Relaxed structures from a DFT study of these cases:
- the reaction O-H* + HfCp(NMe2)3 → O-Hf(C5H5)(NMe2)2* + HNMe2 (HfCp(NMe2)3 = (cyclopentadienyl)tris(dimethylamido)hafnium) at a full inhibitor layer of aniline (bound by aniline + OH* → C6H6N* + H2O; 4.2 per nm²), less one molecule per cell, on amorphous HfO2 with 6.7 OH per nm²
- (cyclopentadienyl)tris(dimethylamido)hafnium adsorbed on a full inhibitor layer of aniline (bound by aniline + OH* → C6H6N* + H2O; 4.2 per nm²), less one molecule per cell, on amorphous HfO2 with 6.7 OH per nm²
- the reaction [C6H5N]H* + HfCp(NMe2)3 → [C6H5N]Hf(C5H5)(NMe2)2* + HNMe2 (HfCp(NMe2)3 = (cyclopentadienyl)tris(dimethylamido)hafnium) at a full inhibitor layer of aniline (bound by aniline + OH* → C6H6N* + H2O; 4.2 per nm²), less one molecule per cell, on amorphous HfO2 with 6.7 OH per nm²
- the reaction [C6H6N]* + HfCp(NMe2)3 → NMe2* + [C6H6N]Hf(C5H5)(NMe2)2 (HfCp(NMe2)3 = (cyclopentadienyl)tris(dimethylamido)hafnium) at a full inhibitor layer of aniline (bound by aniline + OH* → C6H6N* + H2O; 4.2 per nm²) on amorphous HfO2 with 6.7 OH per nm²
- the reaction O-H* + HfCp(NMe2)3 → O-Hf(C5H5)(NMe2)2* + HNMe2 (HfCp(NMe2)3 = (cyclopentadienyl)tris(dimethylamido)hafnium) at a full inhibitor layer of aniline (bound by aniline + OH* → C6H6N* + H2O; 4.2 per nm²) on amorphous HfO2 with 6.7 OH per nm²
- (cyclopentadienyl)tris(dimethylamido)hafnium adsorbed on a full inhibitor layer of aniline (bound by aniline + OH* → C6H6N* + H2O; 4.2 per nm²) on amorphous HfO2 with 6.7 OH per nm²

They can include metastable forms and reference structures, such as a clean host or a free molecule. Learned potentials proposed many of the starting structures, and made any amorphous part.

A slab (C39H55Hf29N7O58), relaxed in r2SCAN+rVV10 with the first 49 atoms held:
188
Lattice="11.0452 0 0 -0.3012 10.8186 0 0 0 35" pbc="T T F"
H 3.936 6.808 6
O 4.147 7.473 6.655
H 0.503 1.544 7.021
H 2.618 3.776 7.005
O 1.034 0.885 7.479
O 1.971 3.436 7.627
H 6.892 8.544 7.691
O 1.544 9.102 7.869
O 9.528 8.735 8.066
Hf 3.057 7.979 8.209
H 4.377 10.627 8.22
O 2.018 6.307 8.3
O 4.565 9.685 8.311
O 6.901 8.257 8.61
Hf -0.088 9.996 8.559
O 10.165 4.413 8.75
Hf 2.333 1.742 8.914
O 4.261 1.958 8.916
Hf 1.026 4.792 8.981
H 6.879 6.044 8.958
O 9.872 0.572 9.287
O 6.962 5.309 9.578
O 7.571 2.533 9.751
Hf 8.725 8.243 9.782
O 1.72 0.124 9.932
Hf 5.617 9.168 10.042
O 1.548 3.061 10.13
Hf 8.717 4.309 10.109
O 3.958 7.954 10.117
Hf 5.618 2.347 10.356
O 9.403 6.454 10.389
O 10.53 9.066 10.431
O 5.564 0.263 10.567
Hf 8.797 1.012 10.78
O 7.66 9.826 10.836
O 0.983 5.385 10.872
O 5.046 4.194 10.951
O 6.887 7.56 10.973
O 9.74 2.813 11.216
Hf 6.206 5.764 11.69
O 1.466 8.172 11.661
Hf 0.733 10.249 11.7
Hf -0.152 6.857 11.828
Hf 0.517 3.438 11.92
O 7.726 4.499 11.956
O 4.279 2.079 12.061
O 6.846 1.814 12.203
Hf 3.387 7.977 12.179
O 5.192 9.052 12.168
O 9.974 0.182 12.247
O 1.009 1.503 12.376
O 4.131 6.141 12.36
O 10.298 5.047 12.617
O 2.789 10.165 12.598
Hf 5.171 0.324 12.663
Hf 4.001 3.95 12.738
O 9.388 8.102 12.778
Hf 7.351 8.699 12.767
O 2.039 4.105 13.202
O 6.736 6.897 13.443
O 5.767 4.386 13.513
Hf 7.403 3.183 13.608
O 6.647 10.464 13.559
O 0.421 9.894 13.732
O 0.41 6.904 13.927
Hf 10.709 1.052 13.983
O 8.784 1.736 14.278
O -0.074 3.113 14.262
O 3.006 8.082 14.337
O 4.379 0.285 14.548
O 3.849 2.991 14.612
Hf 10.316 5.122 14.582
Hf 10.057 8.605 14.727
Hf 2.248 10.158 14.743
O 8.341 4.679 14.794
O 7.914 8.737 14.854
O 6.41 2.03 15.031
O 1.542 1.155 15.096
Hf 1.916 3.186 15.143
H 5.5 5.034 15.135
Hf 7.836 0.187 15.216
Hf 7.42 6.574 15.351
O 9.565 10.544 15.36
Hf 1.796 7 15.474
O 9.523 6.79 15.581
O 1.043 5.021 15.659
O 5.756 5.549 15.924
O 0.891 8.662 15.922
Hf 4.693 1.739 16.001
H 7.274 3.661 16.553
O 6.44 0.172 16.714
H 4.069 10.119 16.849
N 3.208 10.666 16.794
O 2.951 3.025 16.925
H 9.621 3.956 17.21
N 6.989 7.413 17.243
N 3.002 6.184 17.262
H 3.854 6.742 17.342
H 9.461 8.413 17.261
H 1.062 0.61 17.458
C 7.595 3.348 17.531
H 6.266 10.472 17.527
H 6.106 7.062 17.598
H 0.651 5.064 17.839
C 8.916 3.52 17.915
C 8.773 8.898 17.941
N 5.311 2.636 18.021
C 3.042 0.096 18.091
C 7.466 8.401 18.055
C 2.038 6.667 18.213
C 1.736 0.537 18.303
H 6.164 5.19 18.297
C 6.665 2.791 18.414
Hf 3.744 4.302 18.358
C 0.823 5.984 18.381
H 4.883 1.977 18.683
H 10.288 10.167 18.704
C 9.259 9.855 18.814
N 5.408 5.4 18.947
H 3.218 8.334 18.868
C 2.268 7.82 18.964
H 4.621 10.471 19.043
C 6.664 8.959 19.077
C 9.338 3.187 19.196
C -0.153 6.489 19.228
H 5.664 8.562 19.215
C 3.604 10.815 19.195
H 9.943 5.973 19.309
H 10.365 3.364 19.491
C 1.315 0.866 19.578
H 0.287 1.181 19.706
C 7.096 2.446 19.692
H 7.946 5.302 19.67
C 1.297 8.303 19.821
C 0.075 7.652 19.947
C 8.481 10.34 19.855
C 7.173 9.881 19.976
C 8.408 2.664 20.087
O 2.913 4.102 20.09
C 5.959 5.984 20.082
H 6.384 2.021 20.388
C 7.333 5.878 20.351
H 1.499 9.193 20.4
C 3.474 0.326 20.47
H 9.187 0.231 20.562
H 10.349 8.053 20.593
C 2.171 0.763 20.669
H 4.123 6.857 20.747
H 6.542 10.233 20.787
C 5.177 6.738 20.963
H 8.696 2.437 21.106
H 10.958 2.255 21.211
H 4.152 0.239 21.312
H 10.571 4.907 21.333
C 7.894 6.494 21.457
H 5.073 3.791 21.633
H 8.956 6.39 21.648
H 1.833 0.987 21.667
H 1.761 6.83 21.718
C 0.152 2.889 22.043
Hf 2.416 4.017 22.07
C -0.056 4.29 22.113
C 5.75 7.365 22.058
H 5.623 2.217 22.235
C 7.109 7.248 22.323
H 3.057 7.793 22.413
C 5.095 3.139 22.513
C 2.367 6.961 22.618
H 5.131 7.974 22.707
N 3.759 2.835 23.007
N 3.054 5.741 22.959
H 7.55 7.745 23.178
C 0.711 2.472 23.267
H 5.704 3.651 23.272
C 0.35 4.719 23.398
H 1.693 7.301 23.422
H 0.975 1.46 23.528
H 4.269 0.943 23.79
H 0.319 5.733 23.765
C 3.842 1.908 24.108
C 0.837 3.604 24.103
C 3.651 5.826 24.272
H 4.37 6.654 24.334
H 2.866 1.719 24.547
H 4.177 4.905 24.52
H 4.499 2.294 24.901
H 1.26 3.619 25.096
H 2.887 6.003 25.051

A slab (C35H57Hf29N7O59), relaxed in r2SCAN+rVV10 with the first 49 atoms held:
187
Lattice="11.0452 0 0 -0.3012 10.8186 0 0 0 35" pbc="T T F"
H 3.936 6.808 6
O 4.147 7.473 6.655
H 0.503 1.544 7.021
H 2.618 3.776 7.005
O 1.034 0.885 7.479
O 1.971 3.436 7.627
H 6.892 8.544 7.691
O 1.544 9.102 7.869
O 9.528 8.735 8.066
Hf 3.057 7.979 8.209
H 4.377 10.627 8.22
O 2.018 6.307 8.3
O 4.565 9.685 8.311
O 6.901 8.257 8.61
Hf -0.088 9.996 8.559
O 10.165 4.413 8.75
Hf 2.333 1.742 8.914
O 4.261 1.958 8.916
Hf 1.026 4.792 8.981
H 6.879 6.044 8.958
O 9.872 0.572 9.287
O 6.962 5.309 9.578
O 7.571 2.533 9.751
Hf 8.725 8.243 9.782
O 1.72 0.124 9.932
Hf 5.617 9.168 10.042
O 1.548 3.061 10.13
Hf 8.717 4.309 10.109
O 3.958 7.954 10.117
Hf 5.618 2.347 10.356
O 9.403 6.454 10.389
O 10.53 9.066 10.431
O 5.564 0.263 10.567
Hf 8.797 1.012 10.78
O 7.66 9.826 10.836
O 0.983 5.385 10.872
O 5.046 4.194 10.951
O 6.887 7.56 10.973
O 9.74 2.813 11.216
Hf 6.206 5.764 11.69
O 1.466 8.172 11.661
Hf 0.733 10.249 11.7
Hf -0.152 6.857 11.828
Hf 0.517 3.438 11.92
O 7.726 4.499 11.956
O 4.279 2.079 12.061
O 6.846 1.814 12.203
Hf 3.387 7.977 12.179
O 5.192 9.052 12.168
O 9.966 0.189 12.263
O 1.002 1.494 12.355
O 4.178 6.126 12.356
Hf 5.156 0.297 12.648
O 10.283 5.037 12.59
O 2.789 10.193 12.553
Hf 4.043 3.952 12.819
O 9.396 8.11 12.801
Hf 7.371 8.688 12.762
O 2.069 4.028 13.147
O 6.749 6.885 13.477
O 6.701 10.458 13.514
Hf 7.48 3.154 13.566
O 5.808 4.334 13.616
O 0.438 9.912 13.729
O 0.387 6.871 13.903
Hf 10.777 1.072 13.989
O -0.05 3.156 14.211
O 2.986 8.113 14.24
O 8.851 1.757 14.305
O 4.458 0.041 14.562
Hf 10.245 5.15 14.575
Hf 10.14 8.616 14.748
O 3.869 2.809 14.788
O 8.293 4.708 14.816
Hf 2.229 10.093 14.775
O 6.49 1.903 14.95
O 7.916 8.741 14.896
H 5.72 4.949 14.991
O 1.575 1.226 15.09
Hf 1.874 3.357 15.104
Hf 7.895 0.157 15.179
O 3.182 5.207 15.182
Hf 7.483 6.656 15.389
Hf 1.898 6.83 15.366
O 9.612 10.537 15.367
O 9.497 6.828 15.597
O 0.754 5.041 15.828
Hf 4.846 1.502 15.919
O 5.831 5.388 15.913
O 0.947 8.622 15.864
H 7.575 3.423 16.551
O 6.521 0.165 16.726
N 3.136 10.667 16.848
Hf 4.148 4.91 16.968
H 3.888 9.992 17.014
O 2.61 3.437 17.124
O 3.076 6.775 17.114
H 0.971 0.771 17.339
N 6.962 7.343 17.327
H 9.437 8.337 17.397
H 6.288 10.419 17.515
C 7.617 3.321 17.623
N 5.201 2.927 17.665
H 9.714 3.744 17.715
H 6.091 6.983 17.705
H 2.255 2.959 17.886
H 3.027 7.288 17.931
C 8.729 8.86 18.029
C 2.905 0.23 18.098
C 7.414 8.37 18.124
C 1.613 0.764 18.212
C 6.446 3.042 18.333
C 8.819 3.51 18.287
H 4.52 2.654 18.376
H 10.194 10.241 18.717
C 9.166 9.915 18.814
N 4.506 5.423 18.979
C 6.573 8.987 19.078
H 5.566 8.601 19.21
H 4.393 10.573 19.191
C 3.698 0.177 19.255
H 5.364 4.957 19.277
C 1.168 1.281 19.427
H 2.059 6.485 19.362
H 0.165 1.693 19.487
C 6.52 2.945 19.73
C 8.883 3.429 19.673
C 8.323 10.52 19.74
C 7.027 10.032 19.875
C 4.126 6.308 19.975
C 2.829 6.857 20.03
H 10.444 7.344 20.101
H 9.823 3.593 20.183
H 8.971 0.525 20.35
H 5.619 2.726 20.296
C 7.728 3.144 20.39
C 3.238 0.677 20.465
C 1.976 1.253 20.561
H 6.355 10.471 20.607
H 9.61 5.91 20.738
H 8.789 7.474 20.692
H 0.717 4.699 20.828
C 9.756 6.984 20.883
H 6.034 6.272 20.966
C 5.033 6.694 20.979
C 2.496 7.809 20.986
H 1.492 8.216 20.996
H 3.877 0.62 21.34
H 1.624 1.667 21.497
H 7.759 3.084 21.474
H -0.195 9.245 21.69
C 0.821 4.406 21.863
C 4.682 7.62 21.947
C 3.417 8.207 21.946
H 10.161 2.997 22.207
N 10.243 7.277 22.217
H 9.244 9.129 22.398
H 2.634 5.54 22.484
C 10.26 8.708 22.451
C -0.012 3.513 22.58
C 1.844 4.848 22.739
H 5.411 7.899 22.701
H 3.146 8.942 22.694
H 7.747 6.617 22.816
H 6.93 5.069 23.119
H 10.68 8.931 23.433
Hf 10.672 5.828 23.58
C 7.535 5.868 23.58
C 0.493 3.41 23.898
C 1.636 4.235 23.993
N 8.765 5.357 24.146
H 6.903 6.334 24.352
H 2.324 6.993 24.534
H 0.077 2.805 24.688
H 7.98 3.474 24.75
H 2.236 4.385 24.879
C 8.481 4.365 25.163
N 0.31 6.932 25.152
C 1.684 7.346 25.344
H 1.767 8.444 25.371
H 9.394 4.037 25.664
H 7.817 4.776 25.939
H 9.485 7.116 26.086
C 10.517 7.44 26.221
H 10.529 8.541 26.248
H 2.096 6.971 26.295
H -0.181 7.092 27.206

A slab (C35H57Hf29N7O59), relaxed in r2SCAN+rVV10 with the first 49 atoms held:
187
Lattice="11.0452 0 0 -0.3012 10.8186 0 0 0 35" pbc="T T F"
H 3.936 6.808 6
O 4.147 7.473 6.655
H 0.503 1.544 7.021
H 2.618 3.776 7.005
O 1.034 0.885 7.479
O 1.971 3.436 7.627
H 6.892 8.544 7.691
O 1.544 9.102 7.87
O 9.528 8.735 8.066
Hf 3.057 7.979 8.209
H 4.377 10.627 8.22
O 2.018 6.307 8.3
O 4.565 9.685 8.311
O 6.901 8.257 8.61
Hf -0.088 9.996 8.559
O 10.165 4.413 8.75
Hf 2.333 1.742 8.914
O 4.261 1.958 8.916
Hf 1.026 4.792 8.981
H 6.879 6.044 8.958
O 9.872 0.572 9.287
O 6.962 5.309 9.578
O 7.571 2.533 9.751
Hf 8.725 8.243 9.782
O 1.72 0.124 9.932
Hf 5.617 9.168 10.042
O 1.548 3.061 10.13
Hf 8.717 4.309 10.109
O 3.958 7.954 10.117
Hf 5.618 2.347 10.356
O 9.403 6.454 10.389
O 10.53 9.066 10.431
O 5.564 0.263 10.567
Hf 8.797 1.012 10.78
O 7.66 9.826 10.836
O 0.983 5.385 10.872
O 5.046 4.194 10.951
O 6.887 7.56 10.973
O 9.74 2.813 11.216
Hf 6.206 5.764 11.69
O 1.466 8.172 11.661
Hf 0.733 10.249 11.7
Hf -0.152 6.857 11.828
Hf 0.517 3.438 11.92
O 7.726 4.499 11.956
O 4.279 2.079 12.061
O 6.846 1.814 12.203
Hf 3.387 7.977 12.179
O 5.192 9.052 12.168
O 9.965 0.188 12.263
O 1.001 1.494 12.352
O 4.178 6.127 12.355
Hf 5.155 0.297 12.647
O 10.283 5.038 12.59
O 2.79 10.191 12.553
Hf 4.044 3.953 12.817
O 9.397 8.11 12.802
Hf 7.371 8.688 12.762
O 2.069 4.03 13.148
O 6.749 6.885 13.477
O 6.7 10.459 13.513
Hf 7.479 3.155 13.565
O 5.809 4.339 13.611
O 0.438 9.911 13.729
O 0.388 6.869 13.908
Hf 10.776 1.072 13.986
O -0.051 3.156 14.206
O 2.984 8.111 14.247
O 8.85 1.758 14.305
O 4.452 0.044 14.563
Hf 10.245 5.149 14.575
Hf 10.139 8.616 14.749
O 3.872 2.822 14.787
O 8.293 4.707 14.818
Hf 2.227 10.09 14.774
O 6.487 1.909 14.945
O 7.914 8.74 14.895
H 5.719 4.947 14.986
O 1.577 1.229 15.08
Hf 1.874 3.359 15.099
Hf 7.893 0.159 15.177
O 3.186 5.221 15.182
Hf 7.483 6.652 15.388
Hf 1.893 6.829 15.377
O 9.612 10.538 15.364
O 9.497 6.827 15.597
O 0.753 5.034 15.828
Hf 4.844 1.506 15.916
O 5.831 5.383 15.91
O 0.943 8.625 15.868
H 7.602 3.408 16.573
O 6.504 0.166 16.707
N 3.119 10.677 16.859
Hf 4.152 4.904 16.967
H 3.866 10.005 17.049
O 2.623 3.422 17.118
O 3.022 6.731 17.162
H 0.948 0.792 17.26
N 6.957 7.335 17.327
H 9.426 8.327 17.397
H 6.264 10.425 17.501
C 7.63 3.31 17.647
N 5.212 2.913 17.664
H 6.085 6.977 17.707
H 9.721 3.755 17.766
H 2.23 2.982 17.883
H 2.972 7.231 17.986
C 8.709 8.877 17.995
C 2.851 0.247 18.088
C 7.394 8.388 18.094
C 1.558 0.788 18.155
C 6.451 3.027 18.342
C 8.821 3.515 18.328
H 4.523 2.648 18.371
H 10.148 10.315 18.607
C 9.124 9.981 18.719
N 4.596 5.427 18.953
C 6.54 9.043 19.01
H 5.533 8.659 19.146
H 5.481 4.976 19.186
C 3.596 0.193 19.278
C 1.072 1.321 19.346
H 4.287 10.574 19.257
H 0.069 1.737 19.364
H 2.166 6.396 19.573
C 8.265 10.631 19.599
C 6.509 2.937 19.741
C 8.869 3.443 19.716
C 6.976 10.132 19.756
C 4.286 6.306 19.978
H 10.313 7.15 20.109
H 8.893 0.679 20.157
H 9.796 3.626 20.244
C 2.98 6.798 20.167
H 5.6 2.721 20.296
C 7.705 3.149 20.417
C 3.096 0.708 20.466
C 1.837 1.3 20.508
H 6.293 10.607 20.454
H 8.913 6.202 20.628
H 6.294 6.365 20.752
C 5.281 6.739 20.874
C 9.562 7.044 20.91
H 8.946 7.948 20.902
C 2.706 7.731 21.162
H 1.685 8.081 21.287
H 10.32 9.953 21.289
H 3.7 0.648 21.365
H 1.446 1.706 21.433
H 0.586 5.511 21.411
H 7.724 3.089 21.5
C 5 7.664 21.864
C 3.714 8.181 22.008
H 10.227 4.714 22.142
C -0.139 5.578 22.237
N 10.176 6.828 22.207
C 10.25 10.112 22.354
H 5.805 8 22.509
H 8.08 10.489 22.669
H 3.503 8.91 22.782
H 1.313 9.85 23.019
C 9.075 10.401 23.082
H 0.405 5.469 23.175
C 0.283 10.053 23.273
H 8.328 5.608 23.652
H 6.61 6.042 23.72
Hf 9.836 8.069 23.794
C 7.577 6.145 24.235
H 1.681 7.655 24.19
N 7.947 7.546 24.396
C 9.428 10.517 24.452
C -0.224 10.31 24.566
H 5.928 8.097 24.709
C 1.356 7.235 25.147
H 7.479 5.641 25.209
H 1.807 6.235 25.222
N -0.088 7.168 25.228
C 6.925 8.234 25.154
H 7.125 9.304 25.21
H 8.76 10.744 25.267
H 0.346 10.322 25.482
H 1.79 7.85 25.952
H 6.86 7.85 26.184
H 9.436 6.504 26.503
C 10.524 6.554 26.462
H -0.126 5.531 26.559
H -0.172 7.116 27.343

A slab (C35H57Hf29N7O59), relaxed in r2SCAN+rVV10 with the first 49 atoms held:
187
Lattice="11.0452 0 0 -0.3012 10.8186 0 0 0 35" pbc="T T F"
H 3.936 6.808 6
O 4.147 7.473 6.655
H 0.503 1.544 7.021
H 2.618 3.776 7.005
O 1.034 0.885 7.479
O 1.971 3.436 7.627
H 6.892 8.544 7.691
O 1.544 9.102 7.869
O 9.528 8.735 8.066
Hf 3.057 7.979 8.209
H 4.377 10.627 8.22
O 2.018 6.307 8.3
O 4.565 9.685 8.311
O 6.901 8.257 8.61
Hf -0.088 9.996 8.559
O 10.165 4.413 8.75
Hf 2.333 1.742 8.914
O 4.261 1.958 8.916
Hf 1.026 4.792 8.981
H 6.879 6.044 8.958
O 9.872 0.572 9.287
O 6.962 5.309 9.578
O 7.571 2.533 9.751
Hf 8.725 8.243 9.782
O 1.72 0.124 9.932
Hf 5.617 9.168 10.042
O 1.548 3.061 10.13
Hf 8.717 4.309 10.109
O 3.958 7.954 10.117
Hf 5.618 2.347 10.356
O 9.403 6.454 10.389
O 10.53 9.066 10.431
O 5.564 0.263 10.567
Hf 8.797 1.012 10.78
O 7.66 9.826 10.836
O 0.983 5.385 10.872
O 5.046 4.194 10.951
O 6.887 7.56 10.973
O 9.74 2.813 11.216
Hf 6.206 5.764 11.69
O 1.466 8.172 11.661
Hf 0.733 10.249 11.7
Hf -0.152 6.857 11.828
Hf 0.517 3.438 11.92
O 7.726 4.499 11.956
O 4.279 2.079 12.061
O 6.846 1.814 12.203
Hf 3.387 7.977 12.179
O 5.192 9.052 12.168
O 9.971 0.189 12.26
O 1.005 1.497 12.358
O 4.18 6.126 12.355
Hf 5.159 0.297 12.644
O 10.281 5.037 12.589
O 2.788 10.191 12.552
Hf 4.043 3.95 12.817
O 9.394 8.111 12.8
Hf 7.37 8.685 12.763
O 2.069 4.034 13.148
O 6.75 6.88 13.478
O 6.704 10.458 13.512
Hf 7.48 3.155 13.568
O 5.806 4.331 13.619
O 0.437 9.912 13.728
O 0.384 6.872 13.904
Hf 10.778 1.073 13.989
O -0.051 3.157 14.21
O 2.984 8.111 14.242
O 8.852 1.756 14.302
O 4.459 0.042 14.555
Hf 10.242 5.15 14.574
Hf 10.137 8.615 14.748
O 3.865 2.81 14.791
O 8.291 4.702 14.829
Hf 2.228 10.09 14.766
O 7.913 8.736 14.897
O 6.496 1.908 14.955
H 5.713 4.943 15
O 1.573 1.228 15.094
Hf 1.872 3.36 15.103
Hf 7.896 0.157 15.178
O 3.18 5.21 15.193
Hf 7.482 6.649 15.392
Hf 1.891 6.831 15.372
O 9.612 10.535 15.364
O 9.495 6.827 15.595
O 0.749 5.044 15.824
Hf 4.851 1.499 15.91
O 5.825 5.381 15.923
O 0.943 8.624 15.864
O 6.516 0.16 16.718
H 7.579 3.451 16.663
N 3.144 10.656 16.831
Hf 4.139 4.906 16.976
H 3.899 9.98 16.973
O 2.573 3.459 17.136
O 3.043 6.76 17.138
H 1.018 0.845 17.349
N 6.983 7.325 17.339
H 9.446 8.35 17.394
H 6.285 10.423 17.515
N 5.155 2.903 17.671
C 7.573 3.32 17.736
H 6.114 6.962 17.721
H 2.274 2.893 17.861
H 9.651 3.795 17.943
H 2.988 7.271 17.955
C 8.729 8.878 18.012
C 2.915 0.167 18.092
C 7.42 8.372 18.116
C 1.645 0.748 18.228
H 4.454 2.624 18.359
C 6.377 3.004 18.387
C 8.738 3.519 18.465
H 10.163 10.313 18.647
C 9.143 9.968 18.759
N 4.551 5.441 18.97
C 6.571 8.997 19.056
H 5.42 4.982 19.243
H 5.575 8.591 19.201
H 4.37 10.367 19.163
C 3.388 10.816 19.251
H 2.096 6.438 19.442
C 1.198 1.176 19.477
H 9.429 6.343 19.537
H 0.21 1.622 19.557
H -0.137 7.284 19.731
C 8.286 10.591 19.661
C 6.387 2.869 19.782
C 7.004 10.076 19.82
C 8.736 3.407 19.852
H -0.107 5.525 19.973
C 4.183 6.305 19.988
C 10.347 6.426 20.14
C 2.874 6.814 20.098
H 8.913 0.627 20.239
H 5.462 2.624 20.298
H 9.635 3.595 20.425
C 3.228 0.41 20.49
C 7.556 3.075 20.504
H 6.325 10.526 20.538
C 1.98 1.01 20.616
H 0.87 3.868 20.904
H 6.131 6.321 20.899
C 5.116 6.702 20.964
C 2.54 7.722 21.097
H 8.446 7.947 21.109
H 1.522 8.091 21.152
H 10.011 8.727 21.327
H 3.849 0.257 21.365
N 10.048 6.619 21.545
H 1.628 1.347 21.581
H 7.546 2.992 21.585
C 9.377 7.904 21.696
C 0.853 3.895 21.983
C 4.766 7.583 21.975
C 3.48 8.116 22.042
H 2.314 5.513 22.441
H 10.433 2.3 22.511
H 5.512 7.868 22.709
H 9.139 8.104 22.743
C 0.094 3.055 22.829
C 1.633 4.754 22.796
H 6.575 4.95 22.827
H 3.213 8.815 22.825
H 7.611 6.374 22.986
Hf 10.282 5.422 23.21
C 7.323 5.438 23.471
H 0.918 7.734 23.649
H 7.26 2.853 23.744
N 8.477 4.582 23.69
C 1.355 4.443 24.146
C 0.403 3.397 24.168
C 8.057 3.352 24.32
H 8.884 2.652 24.422
H 6.822 5.691 24.418
C 0.36 7.834 24.586
H -0.041 8.859 24.62
N 10.347 6.849 24.661
H 1.78 4.932 25.009
H -0.02 2.95 25.056
H 7.642 3.536 25.324
H 1.079 7.734 25.416
H 8.829 6.18 25.93
C 9.609 6.942 25.897
H 9.13 7.928 26.006
H 10.259 6.804 26.777

A slab (C24H34Hf28N4O59), relaxed in r2SCAN+rVV10 with the first 49 atoms held:
149
Lattice="11.0452 0 0 -0.3012 10.8186 0 0 0 30" pbc="T T F"
H 3.936 6.808 6
O 4.147 7.473 6.655
H 0.503 1.544 7.021
H 2.618 3.776 7.005
O 1.034 0.885 7.479
O 1.971 3.436 7.627
H 6.892 8.544 7.691
O 1.544 9.102 7.87
O 9.528 8.735 8.066
Hf 3.057 7.979 8.209
H 4.377 10.627 8.22
O 2.018 6.307 8.3
O 4.565 9.685 8.312
O 6.901 8.257 8.61
Hf -0.088 9.996 8.559
O 10.165 4.413 8.75
Hf 2.333 1.742 8.914
O 4.261 1.958 8.916
Hf 1.026 4.792 8.981
H 6.879 6.044 8.958
O 9.872 0.572 9.287
O 6.962 5.309 9.578
O 7.571 2.533 9.751
Hf 8.725 8.243 9.782
O 1.72 0.124 9.932
Hf 5.617 9.168 10.042
O 1.548 3.061 10.13
Hf 8.717 4.309 10.109
O 3.958 7.954 10.117
Hf 5.618 2.347 10.356
O 9.403 6.454 10.389
O 10.53 9.066 10.431
O 5.564 0.263 10.567
Hf 8.797 1.012 10.78
O 7.66 9.826 10.836
O 0.983 5.385 10.872
O 5.046 4.194 10.951
O 6.887 7.56 10.973
O 9.74 2.813 11.216
Hf 6.206 5.764 11.69
O 1.466 8.172 11.661
Hf 0.733 10.249 11.7
Hf -0.152 6.857 11.828
Hf 0.517 3.438 11.92
O 7.726 4.499 11.956
O 4.279 2.079 12.061
O 6.846 1.814 12.203
Hf 3.387 7.977 12.179
O 5.192 9.052 12.168
O 9.966 0.187 12.263
O 1 1.494 12.352
O 4.179 6.127 12.353
Hf 5.155 0.297 12.647
O 10.283 5.037 12.591
O 2.79 10.193 12.555
Hf 4.044 3.952 12.818
O 9.398 8.11 12.802
Hf 7.373 8.69 12.761
O 2.071 4.028 13.144
O 6.75 6.886 13.478
O 6.702 10.46 13.511
Hf 7.481 3.155 13.567
O 5.809 4.337 13.615
O 0.438 9.911 13.729
O 0.386 6.869 13.906
Hf 10.779 1.071 13.987
O -0.047 3.156 14.208
O 2.988 8.111 14.242
O 8.854 1.757 14.299
O 4.462 0.041 14.565
Hf 10.245 5.15 14.576
O 3.872 2.81 14.786
O 8.294 4.707 14.82
Hf 10.142 8.617 14.752
Hf 2.232 10.091 14.773
O 7.919 8.745 14.895
O 6.496 1.909 14.955
H 5.718 4.952 14.985
O 1.581 1.226 15.077
Hf 1.876 3.358 15.1
Hf 7.896 0.161 15.174
O 3.184 5.208 15.177
Hf 7.481 6.659 15.388
Hf 1.898 6.827 15.367
O 9.614 10.539 15.375
O 9.496 6.829 15.6
O 0.754 5.037 15.829
Hf 4.85 1.505 15.919
O 5.828 5.392 15.908
O 0.948 8.623 15.863
H 7.62 3.475 16.621
O 6.526 0.166 16.724
N 3.123 10.678 16.853
Hf 4.152 4.907 16.967
H 3.87 10.007 17.048
O 2.621 3.422 17.117
O 3.05 6.756 17.129
H 0.915 0.704 17.253
N 6.937 7.351 17.316
H 9.455 8.213 17.499
H 6.293 10.415 17.511
N 5.208 2.927 17.659
C 7.627 3.349 17.693
H 6.035 7.033 17.656
H 2.221 2.999 17.888
H 9.71 3.81 17.868
H 2.957 7.231 17.965
C 2.846 0.252 18.078
C 1.535 0.745 18.14
C 7.405 8.352 18.136
C 8.75 8.764 18.11
H 4.512 2.654 18.355
C 6.437 3.039 18.359
C 8.802 3.544 18.405
C 9.203 9.789 18.924
H 10.25 10.06 18.881
N 4.488 5.416 18.979
C 6.55 9.016 19.044
H 5.518 8.683 19.123
H 4.312 10.675 19.241
C 3.603 0.252 19.262
C 1.037 1.286 19.322
H 0.02 1.664 19.338
H 5.374 5.014 19.285
H 1.951 6.182 19.365
C 6.47 2.904 19.754
C 8.825 3.43 19.791
C 8.345 10.447 19.801
C 7.018 10.037 19.864
C 4.025 6.283 19.958
C 2.669 6.659 20.025
H 5.553 2.66 20.283
H 9.74 3.606 20.344
H 9.004 0.436 20.427
C 3.091 0.771 20.442
C 1.811 1.315 20.479
C 7.651 3.101 20.459
H 6.333 10.519 20.555
H 5.941 6.532 20.902
C 4.894 6.818 20.926
C 2.228 7.584 20.965
H 1.181 7.864 20.979
H 3.701 0.753 21.338
H 1.416 1.735 21.396
H 7.648 3.004 21.538
C 4.44 7.719 21.875
C 3.108 8.127 21.892
H 5.139 8.119 22.601
H 2.76 8.844 22.624
